Zr4Nb5 (P-3m1)

Zr4Nb5 was derived from Ta4Nb5 (P-3m1; itself a constructed crystal) by replacing Ta by Zr.

r2SCAN: meta-GGA DFT (our DFT code), gave the structure
HSE06: hybrid DFT (our DFT code), relaxed for itself
PBEsol: plane-wave DFT (our DFT code), relaxed for itself
PET-MAD-S 1.6: machine-learned potential, relaxed for itself

Computing times, on virtual CPUs of a shared AMD EPYC server
Method | k-points | One run
r2SCAN (our DFT code) | 8×8×4 | 41 s on 1 CPU
r2SCAN (VASP) | 8×8×4 | not given
PBEsol (our DFT code) | 8×8×4 | 29 s on 1 CPU
r2SCAN+SOC (our DFT code) | 8×8×4 | 62 s on 2 CPUs
HSE06 (our DFT code) | 8×8×4 | 34 s on 8 CPUs
PET-MAD-S 1.6 | n/a | under 1 s on 1 CPU
One run is the wall time to compute the 9-atom cell from scratch, at fixed geometry with those k-points, plus any analysis of its bands, orbitals and charges, which differs between methods.

HSE06 tends to make a metal's bands too wide and its moments too large, so a GGA is often nearer to measurement. The density of states is a broadened average over interpolated bands, and can be 20% or more from the value at the Fermi level itself.

Trigonal, P-3m1 (No. 164), with a = 5.046 Å, c = 8.203 Å
Nb 1a (0, 0, 0), 2d (1/3, 2/3, 0.457), 2d (2/3, 1/3, 0.236)
Zr 2c (0, 0, 0.327), 2d (1/3, 2/3, 0.109)

Property | Method and value
Formation energy (eV/atom) | r2SCAN gives 0.102, HSE06 gives 0.129, PBEsol gives 0.081, PET-MAD-S 1.6 gives 0.125
Volume per atom (Å³) | r2SCAN gives 20.10, HSE06 gives 20.04, PBEsol gives 19.34, PET-MAD-S 1.6 gives 20.33
Bulk modulus (GPa) | PBEsol gives 131
Density of states at E_F (states/eV per atom) | r2SCAN gives 1.21, HSE06 gives 0.86, PBEsol gives 1.29
Shear modulus (GPa) | PBEsol gives 38
Debye temperature from elasticity (K) | PBEsol gives 273
Highest phonon at Γ (cm⁻¹) | PBEsol gives 206, PET-MAD-S 1.6 gives 166

It has no band gap in r2SCAN, and the states at the Fermi level are mainly Nb d and Zr d. It has none in HSE06 either.

At 0 K, PBEsol finds no imaginary vibration at the zone centre, though PET-MAD-S 1.6 finds it unstable against strain. In r2SCAN it is unstable against its elements.